Relaxed structures: Fm-3m LaH2(110) on P63/mmc Hf(0001)

4 cells of LaH2(110) on 10 of Hf(0001), with [001] along [1-100]; the film is strained by −0.4% and −2.4% in the plane and +0.9% along its normal. The learned potential PET-MAD placed the film on the substrate, for up to three pairs of terminations. DFT then relaxed up to 6 Å on each side of the interface, with the rest of the substrate held and the rest of the film rigid, and the same atoms of each slab alone.

The interface (48 H, 50 Hf and 24 La atoms), relaxed in r2SCAN+rVV10:
122
Lattice="0 5.5126 0 -15.9136 0 0 0 0 35.84" pbc="T T F"
Hf -14.326 0.919 6.61
Hf -11.143 0.919 6.61
Hf -7.96 0.919 6.61
Hf -4.778 0.919 6.61
Hf -1.595 0.919 6.61
Hf -12.734 3.675 6.61
Hf -9.552 3.675 6.61
Hf -6.369 3.675 6.61
Hf -3.186 3.675 6.61
Hf -0.004 3.675 6.61
Hf -12.732 1.836 9.031
Hf -9.549 1.836 9.031
Hf -6.366 1.836 9.031
Hf -3.183 1.836 9.031
Hf -0.001 1.836 9.031
Hf -14.323 4.593 9.031
Hf -11.14 4.593 9.031
Hf -7.957 4.593 9.031
Hf -4.775 4.593 9.031
Hf -1.592 4.593 9.031
Hf -14.322 0.919 11.593
Hf -11.139 0.919 11.593
Hf -7.957 0.919 11.593
Hf -4.774 0.919 11.593
Hf -1.591 0.919 11.593
Hf -12.731 3.675 11.593
Hf -9.548 3.675 11.593
Hf -6.365 3.675 11.593
Hf -3.183 3.675 11.593
Hf 0 3.675 11.593
Hf -14.284 4.62 14.048
Hf -11.178 4.621 14.048
Hf -7.961 4.635 14.017
Hf -4.775 4.604 13.998
Hf -1.587 4.634 14.016
Hf -12.731 1.848 14.116
Hf -9.514 1.797 14.194
Hf -0.035 1.797 14.194
Hf -6.355 1.78 14.258
Hf -3.193 1.779 14.257
Hf -15.904 3.79 16.317
Hf -9.558 3.791 16.316
Hf -6.372 3.827 16.326
Hf -3.176 3.827 16.325
Hf -12.731 3.696 16.493
Hf -14.277 0.942 16.666
Hf -11.185 0.943 16.666
Hf -8.101 1.03 17.301
Hf -4.774 1.037 17.283
Hf -1.448 1.03 17.301
H -12.732 1.995 17.746
H -8.443 2.233 18.986
H -4.773 2.205 19.006
H -1.102 2.232 18.985
H -8.431 5.408 19.018
H -4.773 5.423 19.025
H -1.114 5.407 19.018
La -15.057 3.859 19.119
La -10.4 3.86 19.119
La -6.612 3.835 19.161
La -2.934 3.834 19.161
H -12.729 3.825 20.302
La -12.728 1.064 20.904
La -8.72 1.082 21.091
La -4.771 1.08 21.122
La -0.823 1.082 21.091
H -14.73 2.416 21.102
H -10.727 2.417 21.103
H -14.737 5.254 21.112
H -10.72 5.254 21.112
H -6.743 2.45 21.179
H -2.8 2.45 21.179
H -6.741 5.217 21.179
H -2.802 5.216 21.179
H -12.727 2.389 22.993
H -12.727 5.283 22.987
H -8.766 2.445 23.122
H -0.775 2.445 23.122
H -4.771 2.451 23.138
La -14.721 3.834 23.107
La -10.734 3.834 23.107
La -6.764 3.834 23.141
La -2.777 3.834 23.141
H -8.766 5.227 23.123
H -4.771 5.218 23.14
H -0.775 5.227 23.122
La -12.726 1.079 25.119
La -8.748 1.079 25.119
La -4.77 1.079 25.119
La -0.791 1.079 25.119
H -14.721 2.477 25.118
H -10.742 2.477 25.118
H -6.764 2.477 25.118
H -2.786 2.477 25.118
H -14.719 5.192 25.118
H -10.74 5.192 25.118
H -6.762 5.192 25.118
H -2.784 5.192 25.118
H -12.732 2.465 27.135
H -8.754 2.465 27.135
H -4.775 2.465 27.135
H -0.797 2.465 27.135
H -12.736 5.208 27.133
H -8.757 5.208 27.133
H -4.779 5.208 27.133
H -0.8 5.208 27.133
La -14.72 3.836 27.172
La -10.741 3.836 27.172
La -6.763 3.836 27.172
La -2.784 3.836 27.172
La -12.724 1.083 28.953
La -8.745 1.083 28.953
La -4.767 1.083 28.953
La -0.789 1.083 28.953
H -14.719 2.388 29.18
H -10.74 2.388 29.18
H -6.762 2.388 29.18
H -2.784 2.388 29.18
H -14.715 5.282 29.189
H -10.736 5.282 29.189
H -6.758 5.282 29.189
H -2.78 5.282 29.189

The strained slab of Fm-3m LaH2(110) alone (48 H and 24 La atoms), relaxed in r2SCAN+rVV10:
72
Lattice="0 5.5126 0 -15.9136 0 0 0 0 24" pbc="T T F"
H -12.724 2.507 6.973
H -8.746 2.506 6.972
H -4.767 2.507 6.973
H -0.789 2.507 6.972
H -12.724 5.148 6.975
H -8.745 5.148 6.974
H -4.767 5.148 6.975
H -0.788 5.148 6.973
La -14.713 3.828 7.128
La -10.735 3.828 7.128
La -6.757 3.828 7.128
La -2.779 3.828 7.128
La -12.725 1.071 8.958
La -8.747 1.071 8.958
La -4.768 1.071 8.958
La -0.79 1.071 8.958
H -14.715 2.45 8.963
H -10.736 2.449 8.963
H -6.758 2.449 8.963
H -2.78 2.449 8.963
H -14.715 5.206 8.963
H -10.736 5.206 8.963
H -6.758 5.206 8.963
H -2.78 5.206 8.963
H -12.724 2.425 11.002
H -8.746 2.425 11.002
H -4.767 2.425 11.002
H -0.789 2.425 11.002
La -14.713 3.827 10.995
La -10.734 3.827 10.995
La -6.756 3.827 10.995
La -2.778 3.827 10.995
H -12.724 5.229 11.002
H -8.746 5.229 11.002
H -4.767 5.229 11.002
H -0.789 5.229 11.002
La -12.72 1.07 13.003
La -8.741 1.07 13.003
La -4.763 1.07 13.003
La -0.785 1.07 13.003
H -14.714 2.469 13.002
H -10.736 2.469 13.002
H -6.758 2.469 13.002
H -2.779 2.469 13.002
H -14.712 5.183 13.002
H -10.734 5.183 13.002
H -6.755 5.183 13.002
H -2.777 5.183 13.002
H -12.726 2.457 15.019
H -8.747 2.457 15.019
H -4.769 2.457 15.019
H -0.79 2.457 15.019
H -12.729 5.199 15.017
H -8.751 5.199 15.017
H -4.772 5.199 15.017
H -0.794 5.199 15.017
La -14.713 3.828 15.056
La -10.735 3.828 15.056
La -6.756 3.828 15.056
La -2.778 3.828 15.056
La -12.717 1.075 16.837
La -8.739 1.075 16.837
La -4.76 1.075 16.837
La -0.782 1.075 16.837
H -14.712 2.379 17.064
H -10.734 2.379 17.064
H -6.755 2.379 17.064
H -2.777 2.379 17.064
H -14.708 5.273 17.073
H -10.73 5.273 17.073
H -6.752 5.273 17.073
H -2.773 5.273 17.073
